Relaxed structures from a DFT study of interstitial H in amorphous In-Ga oxide (In:Ga = 2:1)

They can include metastable forms and reference structures, such as a clean host or a free molecule. Learned potentials proposed many of the starting structures, and made any amorphous part.

A periodic cell (Ga24HIn48O108, charge -1), relaxed in HSE06:
181
Lattice="13.1881 0 0 0 13.1881 0 0 0 13.1881" pbc="T T T"
In 2.488 0.736 0.147
In 8.415 0.973 0.212
O 2.981 11.852 0.202
O 11.918 10.56 0.349
O 2.338 7.126 0.407
O 7.432 7.443 0.362
In 0.689 11.218 0.458
O 10.293 12.854 0.483
H 4.839 6.892 0.567
O 10.496 8.175 0.586
Ga 4.661 11.189 0.761
O 3.873 3.849 0.93
Ga 0.572 7.012 0.936
O 8.293 10.34 0.939
Ga 8.741 8.559 0.987
O 0.669 0.215 1.127
In 11.831 0.988 1.064
O 12.016 3.098 1.117
In 10.13 4.032 1.071
Ga 0.359 4.026 1.302
O 6.391 2.093 1.387
O 7.44 4.93 1.495
O 0.345 8.729 1.552
Ga 11.713 9.239 1.618
O 9.481 2.201 1.677
In 3.802 7.94 1.836
O 3.471 0.921 2.026
O 7.896 13.124 2.001
O 13.146 5.739 2.098
O 5.764 8.68 2.105
In 9.52 11.819 2.155
In 6.698 6.803 2.441
O 5.33 11.549 2.402
In 5.895 0.366 2.502
Ga 6.802 3.533 2.464
O 1.344 3.536 2.733
O 4.615 6.235 2.716
O 0.729 11.236 2.653
O 10.113 5.207 2.789
O 8.369 8.25 2.788
In 3.321 2.913 2.889
O 3.009 9.464 2.919
O 10.96 10.438 2.93
O 11.005 0.153 3.004
In 6.832 10.129 2.998
In 1.946 13.019 3.136
O 11.626 8.009 3.21
O 5.243 3.556 3.483
In 0.993 9.233 3.54
In 9.583 1.672 3.642
Ga 11.391 6.23 3.602
In 1.24 5.296 3.946
O 8.53 10.83 3.913
O 7.847 3.075 3.972
In 9.87 8.851 4.054
In 12.204 11.915 4.067
O 6.922 5.803 4.242
O 1.59 7.336 4.244
Ga 4.79 5.381 4.336
Ga 3.84 10.219 4.364
O 0.395 0.191 4.5
O 5.704 0.731 4.49
O 2.67 1.49 4.526
O 3.188 11.914 4.483
O 3.052 4.513 4.588
In 8.858 4.944 4.568
O 10.479 3.232 4.755
O 12.551 5.438 4.814
O 5.587 9.933 4.778
O 9.99 6.75 4.968
O 8.83 0.452 5.119
O 0.087 10.293 5.148
In 6.119 2.622 5.267
O 4.575 6.905 5.507
In 4.061 0.199 5.698
Ga 1.214 1.222 5.784
O 2.826 9.576 5.797
In 9.018 11.599 5.825
O 11.094 11.815 5.948
O 5.357 4.433 6.014
O 9.885 9.363 6.049
In 2.696 7.494 6.054
Ga 11.306 2.909 6.313
O 7.275 8.066 6.438
Ga 6.299 9.572 6.407
In 1.55 11.072 6.532
In 3.299 3.839 6.633
In 6.248 6.241 6.589
Ga 8.799 1.249 6.736
O 12.395 1.43 6.74
O 4.492 2.039 6.678
O 8.256 5.34 6.695
In 12.783 6.176 6.724
O 1.528 2.718 6.82
O 1.661 5.707 6.778
In 11.831 9.879 6.757
O 7.217 11.137 6.754
O 2.141 13.062 6.825
In 9.265 7.443 6.878
O 7.224 2.132 7.042
O 12.989 8.18 7.234
O 9.819 2.628 7.357
O 12.109 4.14 7.508
O 4.83 12.519 7.585
O 9.344 12.99 7.699
O 10.948 6.621 7.883
O 12.975 11.346 7.857
In 11.554 12.936 7.955
In 8.273 3.822 8.132
O 3.011 7.703 8.117
O 5.438 9.671 8.207
In 5.578 1.667 8.402
In 0.206 2.621 8.405
Ga 6.329 11.573 8.353
O 3.775 4.623 8.512
O 2.397 10.649 8.485
O 6.067 6.449 8.667
O 11.044 9.412 8.69
In 2.188 5.899 8.843
Ga 3.585 9.274 8.797
O 8.706 8.185 8.882
In 3.079 12.705 8.856
Ga 11.323 5.098 8.997
Ga 12.173 7.913 9.051
O 13.066 6.095 9.211
O 6.537 0.022 9.418
O 6.607 3.34 9.384
O 9.47 4.961 9.414
O 7.876 10.94 9.434
O 12.163 1.278 9.483
O 3.833 1.395 9.534
In 6.7 8.217 9.489
Ga 9.615 10.087 9.599
O 1.215 12.891 9.697
In 8.69 12.999 9.745
O 1.428 3.563 9.786
O 10.569 11.925 9.769
O 8.935 1.956 9.852
In 0.509 10.899 9.861
In 5.282 4.983 10.011
Ga 9.21 6.733 9.962
O 0.228 8.857 10.065
O 11.803 4.051 10.469
Ga 2.789 2.483 10.639
O 10.871 7.195 10.594
O 3.467 8.95 10.607
O 4.064 11.746 10.555
In 10.717 2.364 10.924
O 2.041 6.168 10.919
O 7.708 6.71 10.934
Ga 0.083 0.558 10.975
Ga 7.69 2.786 11.031
In 0.343 4.92 11.158
O 6.437 9.294 11.211
O 3.934 3.768 11.292
In 5.4 13.172 11.305
In 1.608 8.112 11.427
O 4.776 6.316 11.522
O 9.573 9.966 11.455
O 12.874 11.98 11.553
O 1.518 1.574 11.683
Ga 3.363 10.493 11.722
O 8.609 12.643 11.793
O 6.661 4.147 11.855
O 6.778 1.472 11.95
O 1.558 10.108 12.039
In 10.827 11.636 12.014
O 11.897 1.225 12.124
In 7.674 10.767 12.061
O 4.136 1.258 12.289
O 9.168 2.847 12.328
Ga 11.035 7.02 12.414
O 12.872 6.827 12.496
In 5.543 7.988 12.481
In 3.253 5.307 12.694
In 7.86 5.586 12.673
O 5.977 11.843 12.805
In 5.258 2.875 12.909
O 9.97 5.56 12.853
O 1.225 4.438 12.952
O 4.234 9.568 13.171

A periodic cell (Ga24HIn48O108, charge -1), relaxed in r2SCAN:
181
Lattice="13.1881 0 0 0 13.1881 0 0 0 13.1881" pbc="T T T"
In 0.861 10.877 0.142
In 8.319 0.961 0.249
In 3.35 5.306 0.183
O 12.008 10.467 0.202
In 2.457 0.897 0.263
O 7.535 7.425 0.407
O 2.688 11.925 0.426
O 10.293 12.851 0.505
O 10.533 8.135 0.59
Ga 4.374 11.198 0.724
Ga 0.733 6.896 0.77
O 11.842 3.09 1.046
O 3.684 3.422 0.985
In 9.957 4.074 1.042
Ga 8.825 8.583 0.981
O 8.177 10.301 0.956
In 11.915 0.945 1.072
O 6.399 1.976 1.32
Ga 0.206 4.015 1.268
O 0.471 8.697 1.338
O 0.758 0.681 1.461
O 7.588 4.783 1.477
Ga 11.798 9.207 1.527
O 2.319 6.367 1.798
O 9.051 2.373 1.858
O 7.773 12.995 1.949
O 12.889 5.749 1.981
O 5.645 8.462 2.004
O 3.601 0.786 2.123
In 9.473 11.839 2.179
Ga 7.13 3.259 2.439
O 4.925 5.871 2.389
In 6.924 6.668 2.43
O 5.195 11.398 2.355
In 5.757 0.262 2.47
O 0.636 11.225 2.531
O 1.26 3.517 2.657
O 10.096 5.289 2.77
O 8.373 8.265 2.782
In 6.806 10.069 2.844
O 10.946 10.423 2.805
In 3.798 7.554 2.874
O 11.026 0.217 2.998
In 3.272 2.804 2.985
O 3.055 9.472 3.021
In 1.881 12.967 3.108
O 11.777 8.072 3.174
O 5.398 3.371 3.431
Ga 11.553 6.218 3.415
In 0.948 9.245 3.395
In 1.337 5.39 3.637
In 9.722 1.753 3.723
O 8.509 10.799 3.871
In 9.941 8.831 4.033
In 12.203 11.851 3.995
O 7.952 3.098 4.155
Ga 4.979 5.144 4.151
O 1.691 7.42 4.2
O 6.99 5.79 4.285
Ga 3.893 10.279 4.439
O 5.712 0.641 4.495
O 2.559 1.487 4.535
O 3.114 4.497 4.454
In 8.982 4.986 4.623
O 3.085 11.895 4.579
O 10.668 3.338 4.734
O 12.709 5.558 4.734
O 5.662 9.912 4.682
O 0.478 13.108 4.714
O 4.513 6.945 4.937
O 10.074 6.808 4.972
O 8.893 0.472 5.115
O 0.147 10.198 5.125
In 6.174 2.56 5.267
In 4.028 0.256 5.685
In 9.082 11.603 5.765
O 11.144 11.782 5.85
Ga 1.135 1.238 5.855
O 5.34 4.5 5.966
In 2.727 7.458 5.973
O 9.869 9.392 6.03
O 3.076 9.624 6.035
Ga 11.384 2.961 6.34
O 7.277 8.071 6.299
Ga 6.442 9.665 6.316
In 1.549 11.2 6.39
In 6.221 6.296 6.495
O 4.504 2.113 6.624
In 3.286 3.913 6.597
O 12.456 1.47 6.738
O 8.252 5.391 6.715
In 12.799 6.196 6.702
O 7.283 11.247 6.717
Ga 8.852 1.219 6.763
O 1.543 2.773 6.849
In 11.833 9.908 6.768
O 1.723 5.722 6.877
In 9.244 7.483 6.875
O 2.173 13.158 6.886
O 7.261 2.099 7.046
O 9.852 2.656 7.307
O 12.946 8.184 7.309
O 12.121 4.224 7.542
O 4.86 12.619 7.551
O 9.457 12.969 7.708
O 12.982 11.384 7.84
O 10.875 6.652 7.897
O 3.447 7.612 7.851
O 5.542 9.782 8.032
In 8.277 3.817 8.099
In 11.637 13.014 8.059
Ga 3.675 9.376 8.227
Ga 6.346 11.643 8.324
In 5.571 1.69 8.373
O 2.391 10.68 8.412
In 0.284 2.777 8.483
O 3.859 4.526 8.559
O 5.947 6.431 8.633
O 10.846 9.46 8.662
In 3.103 12.77 8.824
In 2.418 5.969 8.914
O 8.417 8.192 8.947
Ga 11.242 5.141 9.064
Ga 11.981 7.946 9.081
O 6.603 0.079 9.373
O 6.634 3.326 9.363
O 12.856 6.159 9.4
O 12.285 1.395 9.511
O 9.385 4.968 9.457
O 7.837 10.964 9.468
O 3.847 1.474 9.571
In 6.273 8.225 9.631
Ga 9.337 9.786 9.633
O 1.252 12.966 9.673
O 8.981 1.959 9.825
In 0.609 10.934 9.835
In 8.749 12.968 9.762
O 1.495 3.754 9.882
O 10.748 12.272 9.941
Ga 8.944 6.702 9.983
In 5.368 4.942 10.095
O 3.972 8.804 10.09
O 13.186 8.943 10.088
O 4.298 11.702 10.319
O 11.763 4.021 10.496
O 10.575 7.31 10.61
Ga 2.849 2.594 10.734
In 1.775 8.011 10.659
O 7.363 6.58 10.859
Ga 0.177 0.587 10.997
In 10.752 2.292 10.958
Ga 7.723 2.734 10.994
In 0.277 5.018 11.173
In 5.395 0.013 11.255
Ga 3.77 10.226 11.262
O 3.926 3.965 11.424
O 6.375 9.28 11.429
O 9.518 10.034 11.464
O 1.908 10.079 11.468
O 13.09 11.981 11.644
O 1.499 1.717 11.732
O 6.628 4.064 11.805
O 8.504 12.68 11.833
O 6.725 1.478 11.899
In 10.915 11.674 11.985
O 11.938 1.117 12.141
In 7.599 10.835 12.097
O 4.054 1.257 12.231
O 9.163 2.745 12.369
O 12.748 6.672 12.45
Ga 10.948 6.954 12.376
O 4.995 6.272 12.498
In 7.658 5.583 12.658
O 2.198 7.388 12.661
O 9.792 5.557 12.762
O 5.768 11.851 12.823
In 5.251 2.82 12.918
O 1.218 4.676 13.016
H 2.692 8.146 13.032
In 5.588 8.154 13.016
O 4.049 9.586 13.025

A periodic cell (Ga24HIn48O108, charge -1), relaxed in HSE06:
181
Lattice="13.1881 0 0 0 13.1881 0 0 0 13.1881" pbc="T T T"
In 0.864 10.894 0.14
In 2.477 0.856 0.25
In 8.322 0.959 0.242
In 3.329 5.301 0.188
O 12.042 10.435 0.185
O 7.526 7.388 0.425
O 2.698 11.894 0.41
O 10.319 12.829 0.471
O 10.519 8.148 0.569
Ga 4.387 11.173 0.714
Ga 0.724 6.908 0.792
O 3.721 3.447 0.991
Ga 8.811 8.553 0.995
O 8.181 10.274 0.958
In 11.926 0.94 1.059
O 11.855 3.081 1.084
In 9.975 4.053 1.067
O 6.388 1.974 1.336
Ga 0.216 4.019 1.274
O 0.767 0.658 1.429
O 0.458 8.69 1.389
O 7.576 4.778 1.486
Ga 11.791 9.2 1.531
O 2.323 6.376 1.791
O 9.052 2.364 1.863
O 7.78 12.987 1.919
O 12.899 5.745 1.994
O 5.648 8.462 1.992
O 3.59 0.795 2.12
In 9.48 11.836 2.153
O 5.219 11.405 2.331
Ga 7.114 3.261 2.446
O 4.922 5.881 2.415
In 6.91 6.656 2.436
In 5.765 0.262 2.473
O 0.648 11.239 2.538
O 1.289 3.542 2.654
O 10.105 5.253 2.789
O 8.359 8.253 2.791
In 6.804 10.06 2.837
O 10.947 10.426 2.787
In 3.803 7.557 2.873
O 11.008 0.212 2.967
In 3.282 2.814 2.982
O 3.081 9.473 3.023
In 1.876 12.998 3.111
O 11.711 8.052 3.158
Ga 11.543 6.208 3.426
In 0.989 9.283 3.401
O 5.388 3.378 3.452
In 1.343 5.406 3.641
In 9.725 1.749 3.721
O 8.506 10.802 3.843
In 9.929 8.826 4.025
In 12.21 11.861 3.974
O 7.942 3.095 4.152
Ga 4.974 5.152 4.17
O 1.698 7.438 4.191
O 6.988 5.787 4.287
Ga 3.901 10.302 4.438
O 5.703 0.656 4.487
O 2.573 1.501 4.541
O 3.106 4.508 4.474
O 0.436 0.008 4.648
In 8.965 4.978 4.622
O 3.098 11.919 4.558
O 12.72 5.584 4.74
O 5.667 9.92 4.678
O 10.652 3.315 4.758
O 4.513 6.952 4.937
O 10.048 6.786 4.973
O 8.91 0.483 5.128
O 0.171 10.222 5.127
In 6.175 2.562 5.272
In 4.023 0.27 5.68
In 9.078 11.611 5.726
Ga 1.135 1.24 5.847
O 11.126 11.737 5.781
O 5.336 4.508 5.979
In 2.741 7.478 5.955
O 9.859 9.367 6.014
O 3.066 9.639 6.011
O 7.262 8.059 6.328
Ga 6.45 9.663 6.309
Ga 11.374 2.958 6.361
In 1.552 11.175 6.42
In 6.22 6.287 6.52
O 4.515 2.117 6.63
In 3.289 3.909 6.605
O 8.234 5.379 6.721
In 12.796 6.212 6.706
O 7.296 11.249 6.692
Ga 8.864 1.214 6.781
O 12.455 1.478 6.762
O 1.55 2.771 6.85
In 11.808 9.925 6.758
O 1.712 5.777 6.885
In 9.239 7.469 6.86
O 2.159 13.137 6.866
O 7.264 2.087 7.046
O 9.844 2.661 7.327
O 12.903 8.199 7.299
O 12.121 4.235 7.546
O 4.857 12.636 7.55
O 9.501 12.977 7.721
O 3.481 7.641 7.819
O 12.951 11.395 7.841
O 10.864 6.655 7.897
O 5.554 9.807 8.017
In 8.27 3.815 8.1
In 11.657 13.048 8.118
Ga 3.703 9.389 8.247
Ga 6.361 11.649 8.299
In 5.575 1.667 8.371
O 2.396 10.673 8.411
In 0.291 2.804 8.473
O 3.827 4.561 8.555
O 10.819 9.465 8.65
O 5.938 6.416 8.662
In 3.099 12.779 8.825
In 2.446 6.048 8.891
O 8.398 8.179 8.959
Ga 11.236 5.151 9.071
Ga 11.959 7.96 9.068
O 6.602 0.068 9.373
O 6.635 3.31 9.36
O 9.378 4.972 9.44
O 12.835 6.175 9.422
O 7.855 10.977 9.431
O 12.319 1.425 9.519
O 3.833 1.485 9.546
Ga 9.31 9.77 9.621
In 6.269 8.204 9.656
O 1.243 12.947 9.659
O 8.988 1.942 9.849
In 0.609 10.936 9.831
In 8.756 12.956 9.776
O 1.471 3.744 9.901
Ga 8.934 6.693 9.988
O 10.768 12.344 9.989
In 5.362 4.909 10.088
O 4.03 8.823 10.079
O 13.156 8.965 10.079
O 4.262 11.727 10.339
O 11.74 4.033 10.508
O 10.555 7.302 10.624
Ga 2.843 2.599 10.713
In 1.713 8.01 10.67
O 7.372 6.559 10.884
Ga 0.191 0.594 10.998
In 10.759 2.289 10.963
Ga 7.726 2.723 11.004
In 0.26 5.008 11.175
Ga 3.757 10.226 11.253
In 5.421 13.18 11.268
O 3.943 3.936 11.407
O 6.44 9.241 11.449
O 1.901 10.063 11.448
O 9.525 10.065 11.438
O 13.103 11.989 11.649
O 1.546 1.677 11.721
O 6.634 4.06 11.809
O 8.451 12.677 11.834
O 6.723 1.48 11.908
In 10.942 11.64 11.982
O 11.979 1.169 12.147
In 7.614 10.82 12.122
O 4.089 1.224 12.253
O 9.169 2.727 12.375
Ga 10.944 6.942 12.383
O 4.926 6.289 12.492
O 12.741 6.653 12.469
In 7.689 5.555 12.668
O 2.148 7.409 12.661
O 9.806 5.536 12.8
O 5.769 11.807 12.799
In 5.251 2.809 12.915
O 1.215 4.654 13.004
H 2.677 8.145 13.014
In 5.591 8.134 13.01
O 4.062 9.573 13.001

A periodic cell (Ga24In48O108), relaxed in r2SCAN:
180
Lattice="13.1881 0 0 0 13.1881 0 0 0 13.1881" pbc="T T T"
In 3.308 5.317 0.09
In 8.319 0.965 0.244
In 2.454 0.991 0.259
O 11.993 10.501 0.252
In 0.805 11.078 0.258
O 7.493 7.513 0.421
O 2.719 12.029 0.416
O 10.299 12.893 0.504
O 10.528 8.145 0.608
Ga 4.387 11.275 0.748
Ga 0.813 6.907 0.753
O 3.736 3.486 0.983
Ga 8.819 8.628 0.973
O 8.174 10.346 0.955
In 11.88 0.994 1.082
In 9.877 4.139 1.054
O 11.748 3.112 1.243
O 6.402 1.996 1.321
Ga 0.185 3.935 1.347
O 0.468 8.672 1.346
O 0.725 0.601 1.38
O 7.584 4.814 1.489
Ga 11.808 9.198 1.54
O 2.36 6.351 1.809
O 9.004 2.416 1.867
O 12.964 5.722 1.966
O 5.633 8.494 2.048
O 7.801 13.036 1.96
O 3.6 0.834 2.11
In 9.478 11.845 2.189
O 5.197 11.442 2.381
In 5.787 0.288 2.473
Ga 7.16 3.272 2.451
O 4.973 5.902 2.492
In 6.945 6.712 2.461
O 0.655 11.233 2.533
O 1.276 3.472 2.732
O 10.069 5.382 2.798
O 8.394 8.295 2.793
O 10.956 10.419 2.848
In 3.799 7.553 2.887
In 6.792 10.095 2.871
O 10.989 0.218 3
In 3.32 2.828 2.976
O 3.057 9.467 3.027
In 1.899 12.997 3.089
O 11.782 8.048 3.184
Ga 11.641 6.184 3.275
O 5.442 3.364 3.446
In 0.965 9.242 3.387
In 1.393 5.384 3.641
In 9.72 1.778 3.717
O 8.48 10.85 3.869
In 12.195 11.891 4.006
In 9.961 8.784 4.051
O 7.987 3.139 4.187
Ga 5.047 5.143 4.201
O 1.708 7.42 4.221
O 7.051 5.843 4.333
O 5.744 0.599 4.507
O 3.176 4.492 4.451
Ga 3.871 10.267 4.454
O 0.421 0.08 4.579
O 2.637 1.49 4.56
O 3.047 11.879 4.578
O 10.685 3.355 4.738
In 9.029 5.039 4.69
O 12.7 5.516 4.651
O 5.64 9.931 4.722
O 8.908 0.496 5.139
O 4.54 6.93 5.072
O 0.145 10.244 5.114
O 10.128 6.843 5.19
In 6.222 2.515 5.26
In 4.049 0.197 5.683
Ga 1.172 1.221 5.819
In 9.026 11.608 5.763
O 11.121 11.851 5.892
O 5.418 4.453 5.985
In 2.731 7.455 6.024
O 9.852 9.46 5.998
O 3.062 9.587 6.041
Ga 11.41 2.95 6.326
O 7.257 8.102 6.409
Ga 6.348 9.649 6.381
In 3.33 3.797 6.499
In 6.245 6.299 6.515
In 12.732 6.267 6.538
In 1.577 11.115 6.455
O 4.544 2.047 6.612
O 1.622 5.68 6.705
In 11.83 9.936 6.712
Ga 8.889 1.252 6.777
O 12.457 1.455 6.762
O 8.282 5.44 6.792
O 7.248 11.201 6.791
O 1.565 2.721 6.862
O 2.146 13.104 6.865
In 9.265 7.59 6.989
O 7.274 2.076 7.068
O 9.87 2.712 7.324
O 12.935 8.204 7.302
O 12.185 4.206 7.533
O 4.826 12.567 7.587
O 9.423 12.998 7.754
O 12.957 11.364 7.857
O 3.091 7.578 8.031
In 11.589 12.97 7.978
In 8.205 3.814 8.08
O 11.123 6.573 8.072
O 5.444 9.705 8.152
In 5.57 1.642 8.371
Ga 6.3 11.596 8.381
In 0.281 2.64 8.487
O 3.867 4.484 8.451
Ga 3.575 9.277 8.477
O 10.764 9.379 8.524
O 2.344 10.664 8.479
In 2.268 5.701 8.715
O 5.844 6.491 8.661
In 3.052 12.758 8.837
Ga 11.127 4.944 8.941
O 8.549 8.121 8.95
Ga 11.963 8.037 9.077
O 6.561 0.043 9.412
O 6.592 3.306 9.351
O 12.13 1.345 9.514
O 9.355 4.903 9.47
O 7.789 10.924 9.53
O 3.847 1.446 9.559
In 6.508 8.221 9.626
O 1.169 13.044 9.64
Ga 9.521 10.085 9.665
O 8.972 1.968 9.837
O 1.503 3.698 9.825
O 0.733 6.453 9.839
In 8.695 13.005 9.784
In 0.531 11.021 9.881
O 10.569 11.873 9.856
In 5.334 4.933 10.026
Ga 9.071 6.684 10.05
O 13.05 9.053 10.143
O 3.566 8.761 10.305
O 11.868 4.13 10.399
O 4.176 11.708 10.404
O 10.75 7.222 10.602
Ga 2.873 2.572 10.732
O 7.455 6.609 10.845
Ga 0.103 0.652 11.018
In 10.731 2.432 10.963
Ga 7.709 2.751 11.003
In 1.539 8.14 10.962
In 5.333 0.035 11.272
In 0.388 4.972 11.322
O 3.874 4.051 11.353
O 6.258 9.278 11.395
Ga 3.588 10.273 11.382
O 9.48 9.939 11.523
O 1.719 10.22 11.633
O 12.924 12.089 11.642
O 1.509 1.691 11.688
O 6.603 4.076 11.764
O 8.559 12.637 11.838
O 6.74 1.464 11.899
In 10.816 11.615 12.045
In 7.545 10.807 12.069
O 4.041 1.379 12.192
O 11.959 1.357 12.173
O 9.148 2.779 12.369
Ga 10.93 6.921 12.428
O 2.081 6.893 12.472
O 5.133 6.238 12.628
O 12.69 6.557 12.556
O 9.685 5.592 12.746
In 7.483 5.663 12.686
O 5.794 11.917 12.843
In 5.285 2.868 12.935
In 5.49 8.2 13.048
O 1.211 4.308 13.063
O 4.031 9.676 13.087
